Relaxed structures: AgTaO3/PbTiO3 on PbTiO3(001)

Each layer is strained to the substrate's lattice, and an alloy is one ordered cell. In a superlattice, the layers' middles were held while the interfaces relaxed.

Bulk AgTaO3, strained in its (001) plane, started from a⁻a⁻c⁺ tilts (AgTaO3), relaxed in r2SCAN:
{"group": "Pnma", "cell": {"a": 5.564, "b": 7.85, "c": 5.564}, "sites": [["Ag", "4c", 0.0071, 0.75, 0.4995], ["O", "4c", 0.0076, 0.25, 0.0559], ["O", "8d", 0.2221, 0.0282, 0.7218], ["Ta", "4a", 0, 0, 0]]}

Bulk AgTaO3, strained in its (001) plane, started from a⁻a⁻c⁻ tilts (AgTaO3), relaxed in r2SCAN:
{"group": "C2/c", "cell": {"a": 9.549, "b": 5.564, "c": 5.564, "beta": 124.71}, "sites": [["Ag", "4e", 0, 0.251, 0.25], ["O", "4e", 0, 0.3064, 0.75], ["O", "8f", 0.2218, 0.0284, 0.2505], ["Ta", "4c", 0.25, 0.25, 0]]}

Bulk PbTiO3, strained in its (001) plane, started from a⁻a⁻c⁻ tilts (PbTiO3), relaxed in r2SCAN:
{"group": "C2/c", "cell": {"a": 9.632, "b": 5.564, "c": 5.564, "beta": 125.22}, "sites": [["O", "4e", 0, 0.2684, 0.25], ["O", "8f", 0.2408, 0.0093, 0.2316], ["Pb", "4e", 0, 0.2499, 0.75], ["Ti", "4d", 0.25, 0.25, 0.5]]}

A superlattice of the two layers (11 Ag, 72 O, 13 Pb, 11 Ta and 13 Ti atoms), relaxed in r2SCAN:
120
Lattice="5.564 0 0 0 5.564 0 0 0.3503 47.1503" pbc="T T T"
O 4.285 1.564 0.124
Ti 2.759 2.692 0.086
O 4.055 4.333 0.138
Ta 0 5.508 0.079
Ag 2.808 0.083 1.923
Ag 5.557 2.849 1.917
O 0.299 0.024 1.995
O 2.505 2.773 1.971
O 4.356 1.634 3.723
O 4.002 4.419 3.705
Ta 2.782 2.922 3.914
Ta 0.013 0.139 3.963
O 1.216 4.069 4.139
O 1.569 1.286 4.157
Ag 2.783 0.111 5.896
O 5.239 0.084 5.898
O 3.095 2.878 5.89
Ag 5.553 2.893 5.892
O 1.233 1.675 7.628
O 1.549 4.457 7.628
Ta 0 0.127 7.85
Ta 2.782 2.909 7.85
O 4.015 1.362 8.071
O 4.331 4.144 8.071
O 0.314 0.159 9.812
Ag 2.776 0.159 9.812
Ag 0.006 2.941 9.812
O 2.468 2.941 9.812
O 4.331 1.738 11.553
O 4.015 4.52 11.553
Ta 0 0.191 11.775
Ta 2.782 2.973 11.775
O 1.549 1.426 11.996
O 1.233 4.208 11.996
Ag 2.788 0.223 13.737
O 5.25 0.223 13.737
O 3.096 3.005 13.737
Ag 5.558 3.005 13.737
O 1.216 1.82 15.509
O 1.565 4.595 15.456
Ta 0.035 0.217 15.689
Ta 2.81 2.999 15.701
O 4.004 1.473 15.927
O 4.347 4.257 15.889
Ag 2.783 0.274 17.647
O 0.29 0.226 17.653
Ag 0.004 3.075 17.665
O 2.501 3.141 17.652
O 4.35 1.882 19.409
O 4.004 4.675 19.5
Ta 5.539 0.364 19.611
Ta 2.737 3.142 19.626
O 1.604 1.515 19.714
O 1.225 4.322 19.866
O 5.428 0.423 21.574
O 3.001 2.999 21.576
Ag 5.53 3.166 21.74
Pb 2.753 0.441 21.765
O 1.359 4.417 23.428
O 1.454 1.618 23.509
Ti 5.545 0.464 23.556
Ti 2.782 3.249 23.56
O 4.142 4.505 23.634
O 4.177 1.682 23.689
O 0.122 0.232 25.522
Pb 2.761 0.57 25.543
O 2.674 3.059 25.518
Pb 0.003 3.353 25.5
O 4.161 1.67 27.412
O 4.199 4.447 27.426
Ti 5.56 0.469 27.49
Ti 2.784 3.256 27.493
O 1.412 1.667 27.558
O 1.381 4.451 27.577
O 5.458 0.286 29.454
Pb 2.777 0.51 29.467
O 2.894 3.058 29.454
Pb 5.562 3.291 29.456
O 1.387 1.746 31.335
O 1.395 4.528 31.335
Ti 0 0.35 31.419
Ti 2.782 3.132 31.419
O 4.169 1.737 31.504
O 4.177 4.519 31.504
Pb 2.786 0.35 33.386
O 0.117 0.351 33.386
O 2.665 3.133 33.386
Pb 5.56 3.132 33.386
O 4.169 1.737 35.267
O 4.177 4.519 35.267
Ti 0 0.35 35.352
O 1.387 1.746 35.437
Ti 2.782 3.132 35.352
O 1.395 4.528 35.437
O 5.447 0.35 37.318
Pb 2.778 0.351 37.318
Pb 0.004 3.133 37.318
O 2.899 3.132 37.318
O 1.374 1.815 39.199
O 1.414 4.6 39.2
Ti 2.782 3.035 39.289
Ti 5.556 5.82 39.269
O 4.186 1.799 39.355
O 4.172 4.582 39.353
Pb 0.003 2.923 41.243
O 2.679 3.233 41.248
Pb 2.766 5.693 41.244
O 0.111 0.446 41.253
O 4.204 1.825 43.133
O 4.154 4.608 43.133
Ti 2.785 3.011 43.249
Ti 5.557 5.804 43.196
O 1.38 1.812 43.298
O 1.4 4.599 43.299
O 5.416 0.446 45.193
Pb 5.535 2.959 45.159
O 2.942 3.233 45.179
Pb 2.777 5.699 45.164
O 1.475 1.719 46.974
O 1.324 4.488 46.978
